Relaxed surfaces of Hf4BiZr3O16 (P1)

Miller indices refer to the conventional cell with roughly a = 7.4 Å, b = 7.4 Å, c = 14.4 Å, alpha = 60.8°, beta = 60.5°, gamma = 58.7°. A slab's termination, or an adsorbate's site, needn't be the most stable one. Unless it was free, the lattice is the bulk crystal's, which may come from another functional.

A (112) slab (4 Bi, 16 Hf, 64 O and 12 Zr atoms), relaxed in r2SCAN with the first 40 atoms held:
96
Lattice="7.2179 0 0 -0.0354 12.8337 0 0 0 26.7519" pbc="T T F"
Bi 1.022 5.282 11.33
Hf 6.327 2.06 11.435
O 0.867 3.127 11.368
Bi 4.531 11.745 11.407
Hf 2.905 2.36 11.543
Hf 2.74 8.449 11.462
O 4.468 9.428 11.482
Hf 6.475 8.817 11.563
Zr 4.548 5.54 11.664
Zr 0.88 11.957 11.657
O 4.749 3.337 12.04
O 1.145 9.664 12.123
O 6.429 0.245 12.444
O 2.286 0.643 12.43
O 2.68 6.549 12.441
O 5.832 7.078 12.477
O 0.343 5.069 13.265
O 2.66 3.183 13.506
O 3.88 11.434 13.486
O 6.27 9.56 13.577
O 6.519 2.519 13.698
O 2.933 8.835 13.746
O 4.489 5.357 13.775
O 0.868 11.745 13.812
O 4.451 1.136 14.253
Zr 4.656 3.286 14.348
Hf 6.357 6.435 14.422
O 0.865 7.494 14.422
Zr 1.08 9.701 14.386
Hf 6.458 0.378 14.517
Hf 2.862 6.757 14.506
Hf 2.711 12.822 14.496
Zr 0.967 3.467 14.628
Zr 4.566 9.914 14.635
O 1.127 1.282 14.944
O 4.751 7.64 15.076
O 6.319 4.567 15.39
O 2.251 5.083 15.418
O 2.608 10.849 15.505
O 5.819 11.48 15.5
O 0.258 9.068 7.423
O 6.255 0.865 7.56
O 0.836 3.249 7.718
O 2.812 0.221 7.787
O 2.678 6.783 7.795
O 4.391 9.591 7.837
O 4.41 4.1 7.876
O 6.065 6.427 7.967
O 0.781 11.588 8.231
Zr 0.878 1.004 8.353
Zr 4.422 7.59 8.416
Hf 2.538 4.121 8.529
Hf 6.352 4.365 8.527
Zr 0.858 7.588 8.544
Hf 6.332 10.371 8.541
Hf 2.767 10.969 8.542
Zr 4.579 1.062 8.629
O 4.726 11.833 8.922
O 0.987 5.349 9.14
O 2.708 2.282 9.331
O 2.246 9.042 9.426
O 5.98 2.615 9.466
O 6.215 8.575 9.526
O 0.447 0.698 10.276
O 3.982 7.044 10.304
O 2.499 11.517 10.432
O 6.174 5.052 10.526
O 2.92 4.51 10.638
O 6.663 10.835 10.597
O 4.473 1.118 10.744
O 0.855 7.353 10.808
O 3.974 3.051 16.196
O 0.294 9.483 16.225
O 6.19 1.15 16.41
O 2.546 7.571 16.443
O 2.959 0.389 16.621
O 0.936 3.348 16.688
O 6.615 6.742 16.726
O 4.478 9.827 16.822
Hf 2.725 4.394 17.424
Hf 6.567 4.698 17.442
Hf 6.354 10.775 17.446
Hf 2.986 11.244 17.45
Bi 0.892 1.304 17.533
Bi 4.481 7.682 17.534
Zr 4.55 1.631 17.644
Zr 0.865 7.96 17.638
O 4.507 5.305 17.751
O 0.9 11.794 17.753
O 1.119 5.474 18.208
O 4.724 12.141 18.177
O 5.968 2.928 18.327
O 2.135 9.595 18.45
O 2.966 2.663 18.47
O 6.55 9.084 18.509
O 2.486 8.296 19.016

A (112) slab (4 Bi, 16 Hf, 64 O and 12 Zr atoms), relaxed in r2SCAN with the first 40 atoms held:
96
Lattice="7.2179 0 0 -0.0354 12.8337 0 0 0 26.1846" pbc="T T F"
O 3.022 8.439 10.826
O 6.498 2.119 10.949
O 4.458 4.975 11.04
O 0.828 11.582 10.976
O 4.45 0.761 11.59
Bi 4.606 2.917 11.551
Bi 0.897 9.379 11.628
Hf 6.324 6.083 11.683
O 0.834 7.062 11.703
Hf 2.657 12.528 11.656
Hf 2.841 6.451 11.784
Hf 6.454 12.828 11.764
Zr 0.914 3.174 11.885
Zr 4.464 9.591 11.878
O 1.115 0.971 12.261
O 4.728 7.298 12.344
O 6.263 4.183 12.663
O 2.198 4.712 12.698
O 2.759 10.713 12.665
O 5.834 11.11 12.651
O 3.926 2.703 13.486
O 6.244 0.817 13.727
O 0.246 9.068 13.707
O 2.635 7.195 13.798
O 2.885 0.153 13.919
O 0.855 2.991 13.996
O 6.516 6.47 13.967
O 4.451 9.379 14.033
O 0.781 11.604 14.474
Zr 1.022 0.92 14.569
Hf 2.723 4.069 14.643
O 4.449 5.128 14.643
Zr 4.663 7.335 14.607
Hf 6.445 4.391 14.727
Hf 6.294 10.456 14.717
Hf 2.788 10.845 14.738
Zr 4.55 1.101 14.849
Zr 0.931 7.548 14.856
O 4.675 11.75 15.165
O 1.116 5.274 15.297
O 0.224 0.267 7.608
O 3.841 6.905 7.575
O 4.435 0.919 7.928
O 6.243 4.725 7.861
O 4.35 8.273 7.902
O 2.635 11.099 7.876
O 2.816 4.19 8.007
O 0.717 7.08 8.135
O 5.865 10.411 8.197
O 0.836 2.716 8.604
Zr 0.89 4.942 8.623
Zr 4.352 11.722 8.612
Hf 6.33 1.568 8.692
Hf 2.841 2.156 8.764
Zr 4.561 5.136 8.816
Hf 2.458 7.958 8.841
Hf 6.357 8.466 8.798
Zr 0.888 11.658 8.761
O 0.99 9.41 9.087
O 4.726 2.989 9.326
O 2.345 0.31 9.582
O 2.554 6.139 9.725
O 5.703 6.694 9.718
O 6.14 12.698 9.718
O 0.312 4.688 10.516
O 3.921 11.134 10.496
O 2.615 2.767 10.735
O 6.049 9.091 10.676
O 2.683 2.172 15.613
O 5.839 2.668 15.633
O 6.169 8.522 15.723
O 2.205 9.138 15.657
O 0.348 0.685 16.419
O 3.865 7.121 16.429
O 6.142 5.085 16.717
O 2.525 11.568 16.674
O 4.514 0.974 16.915
O 6.49 10.867 16.872
O 2.943 4.421 16.954
O 0.888 7.439 16.953
Hf 6.287 2.046 17.643
Hf 2.928 2.317 17.674
Bi 0.916 5.303 17.701
Hf 2.643 8.496 17.662
Hf 6.495 8.746 17.714
Bi 4.507 11.748 17.749
Zr 4.458 5.754 17.816
Zr 0.868 12.116 17.845
O 0.865 2.97 17.944
O 4.447 9.419 17.977
O 1.05 9.67 18.42
O 4.683 3.085 18.452
O 2.295 0.6 18.552
O 5.879 7.046 18.554
O 6.546 0.319 18.694
O 2.938 6.804 18.734

A (100) slab (4 Bi, 16 Hf, 64 O and 12 Zr atoms), relaxed in r2SCAN with the first 42 atoms held:
96
Lattice="7.3673 0 0 -0.2823 12.6016 0 0 0 26.2082" pbc="T T F"
O 1.787 2.023 10.87
O 5.263 8.329 10.885
O 6.745 12.109 10.906
O 4.606 2.539 11.045
O 3.111 5.664 11.003
O 0.709 8.717 11.005
Hf 2.906 3.659 11.608
O 0.942 4.551 11.606
Bi 2.767 9.889 11.644
Hf 6.508 10.015 11.601
O 4.674 10.989 11.606
Bi 6.474 3.611 11.667
Zr 5.067 0.397 11.819
Zr 1.231 6.718 11.796
Hf 1.29 0.32 11.932
Hf 4.793 6.65 11.925
O 6.792 1.622 12.349
O 2.978 7.734 12.415
O 3.266 0.644 12.735
O 4.809 4.501 12.673
O 6.772 6.873 12.716
O 0.78 10.863 12.714
O 2.406 3.271 13.532
O 5.85 9.428 13.473
O 1.767 6.136 13.86
O 5.382 12.488 13.857
O 6.978 3.581 13.976
O 1.099 0.428 14.064
O 4.614 6.608 14.062
O 3.132 9.824 14.132
Hf 6.764 1.55 14.611
O 4.798 2.453 14.558
Hf 2.945 7.803 14.582
O 0.962 8.683 14.605
Zr 2.982 1.496 14.73
Zr 6.518 7.763 14.678
Zr 5.113 4.552 14.809
Zr 1.303 10.837 14.773
Hf 1.266 4.479 14.865
Hf 4.845 10.746 14.861
O 6.799 5.728 15.33
O 2.993 12.072 15.333
O 5.915 1.126 7.682
O 2.075 7.422 7.677
O 5.325 4.168 7.934
O 1.496 10.475 7.991
O 3.081 1.436 8.06
O 0.854 4.524 8.13
O 6.614 7.721 8.083
O 4.373 10.829 8.196
Hf 6.431 5.666 8.623
Hf 2.607 12.006 8.627
O 0.915 0.388 8.678
O 4.44 6.669 8.701
Hf 4.824 2.421 8.773
Zr 2.543 5.773 8.797
Hf 0.99 8.707 8.786
Zr 6.083 12.114 8.804
Zr 1.344 2.487 8.856
Zr 4.893 8.759 8.866
O 2.979 3.696 9.34
O 6.513 10.002 9.382
O 2.959 8.92 9.736
O 4.744 0.332 9.778
O 6.802 2.731 9.755
O 0.929 6.556 9.769
O 5.909 5.402 10.558
O 2.13 11.717 10.585
O 6.812 10.986 15.628
O 1.225 2.356 15.682
O 3.264 4.738 15.695
O 4.779 8.607 15.663
O 6.244 1.105 16.487
O 2.412 7.383 16.481
O 3.469 1.514 16.724
O 6.993 7.786 16.707
O 5.558 4.131 16.913
O 1.698 10.469 16.91
O 1.075 4.528 17.024
O 4.626 10.811 16.978
Hf 3.048 12.175 17.449
Hf 6.859 5.869 17.455
Zr 1.483 2.4 17.78
Bi 3.033 5.452 17.796
Hf 1.356 8.564 17.84
Zr 5.019 8.684 17.754
Bi 6.616 11.723 17.768
Hf 5.2 2.264 17.876
O 1.593 0.373 18.143
O 5.113 6.659 18.142
O 3.214 3.246 18.538
O 6.747 9.541 18.513
O 3.211 8.853 18.617
O 4.748 0.379 18.65
O 7.048 2.546 18.658
O 0.9 6.709 18.661

A (001) slab (2 Bi, 8 Hf, 32 O and 6 Zr atoms), relaxed in r2SCAN with the first 22 atoms held:
48
Lattice="7.2179 0 0 -3.5835 6.437 0 0 0 26.2382" pbc="T T F"
O 0.85 2.508 10.811
O 4.735 3.171 10.915
O 2.664 0.32 10.961
Hf 2.847 2.316 11.527
O 2.652 4.496 11.541
Zr 0.949 5.662 11.614
Bi -2.577 5.257 11.731
Hf -0.876 2.12 11.796
O -0.685 4.404 12.251
O 0.327 0.542 12.641
O 4.474 1.121 12.56
O 2.236 2.549 13.419
O 4.486 4.501 13.75
O 1.15 5.203 13.801
O -0.914 2.333 13.888
O 2.645 0.072 14.484
Hf -0.694 4.382 14.527
Zr 0.952 1.221 14.632
Zr 4.641 0.894 14.697
Hf 2.728 4.171 14.766
O 6.504 0.007 15.171
O 0.899 3.191 15.396
O -1.564 4.984 7.618
O 4.461 0.552 7.868
O 0.98 1.135 8.061
O 2.608 4.606 8.077
Hf 6.304 0.31 8.556
O -0.986 2.527 8.626
Hf 2.713 0.085 8.722
Zr 4.537 3.71 8.658
Zr 1.059 3.191 8.81
O 2.912 2.339 9.305
O 0.367 4.961 9.723
O -2.746 5.532 9.705
O 5.831 0.554 10.504
O 4.019 2.631 15.642
O 4.439 0.045 16.616
O -1.148 4.434 16.552
O 1.103 0.819 16.702
O 2.688 4.423 16.825
Hf 2.986 6.433 17.322
Zr 4.361 3.273 17.603
Bi 0.662 3.329 17.738
Hf -0.827 6.342 17.788
O 6.026 1.946 17.914
O 3.13 1.884 18.352
O -2.822 5.343 18.414
O 0.183 5.097 18.897

A (010) slab (4 Bi, 16 Hf, 64 O and 12 Zr atoms), relaxed in r2SCAN with the first 40 atoms held:
96
Lattice="7.3922 0 0 -0.2467 12.5674 0 0 0 26.1892" pbc="T T F"
O 3.745 4.964 10.937
O -0.082 5.228 10.855
O 3.483 11.7 10.925
O -0.048 11.344 11.002
O 0.017 2.887 11.641
Zr 5.621 4.185 11.579
Hf 3.692 7.154 11.616
O 3.638 9.234 11.605
Zr 1.82 10.445 11.569
Hf 0.114 0.888 11.663
Hf 1.671 4.282 11.713
Bi 7.167 7.351 11.723
Bi 3.558 1.045 11.838
Hf 5.277 10.592 11.75
O 5.679 0.093 12.267
O 1.958 6.251 12.315
O 5.256 6.103 12.622
O 1.541 12.491 12.634
O 2.823 2.889 12.694
O 6.455 9.321 12.72
O 5.453 3.406 13.469
O 1.688 9.751 13.48
O 0.895 4.487 13.729
O 4.456 10.856 13.734
O 7.266 1.242 13.89
O 3.471 7.566 13.895
O 3.745 0.892 13.963
O -0.13 7.154 14.172
Zr 5.644 0.035 14.528
Zr 1.799 6.326 14.496
Hf -0.08 9.318 14.636
O -0.213 11.382 14.618
Hf 1.662 0.16 14.729
Hf 3.721 3.052 14.679
O 3.585 5.078 14.679
Hf 5.275 6.509 14.703
Zr 7.15 3.191 14.803
Zr 3.385 9.481 14.834
O 5.41 8.665 15.209
O 1.829 2.191 15.253
O 1.907 5.348 7.622
O 5.506 11.62 7.622
O 1.277 0.17 7.857
O 4.867 6.437 7.862
O 0.039 2.849 8.002
O 3.655 3.099 8.016
O 3.639 9.141 8.014
O -0.147 9.383 8.042
Zr 1.98 1.906 8.536
Zr 5.543 8.185 8.511
O 3.924 0.693 8.624
Hf 0.263 4.866 8.709
Zr 3.583 5.122 8.726
O 0.119 6.976 8.698
Hf 3.866 11.195 8.721
Hf 5.468 2.15 8.787
Hf 1.664 8.466 8.757
Zr -0.225 11.444 8.751
O 5.655 4.164 9.304
O 1.877 10.506 9.284
O 6.689 0.776 9.72
O 1.761 3.915 9.699
O 2.857 7.048 9.719
O 5.348 10.26 9.74
O 1.934 1.315 10.499
O 5.451 7.598 10.464
O 1.042 8.709 10.719
O 4.773 2.345 10.773
O 5.334 1.998 15.585
O 1.578 8.324 15.571
O 6.356 5.027 15.655
O 2.612 11.372 15.679
O 1.578 5.679 16.446
O 5.202 11.965 16.492
O 0.964 0.428 16.748
O 4.56 6.792 16.678
O 7.278 2.983 16.824
O 3.497 3.295 16.812
O 7.116 9.616 16.806
O 3.478 9.301 16.86
Zr 1.829 2.263 17.415
Zr 5.442 8.585 17.396
Hf 5.314 2.333 17.641
Hf 7.206 5.108 17.582
Hf 1.517 8.645 17.623
Hf 3.412 11.41 17.616
Bi 3.224 5.504 17.949
O 7.017 7.222 17.942
O 3.459 0.937 17.985
Bi 6.817 11.776 18.034
O 5.614 4.174 18.412
O 1.812 10.479 18.433
O 1.365 4.022 18.504
O 4.963 10.306 18.54
O 6.33 1.096 18.737
O 2.477 7.359 18.705
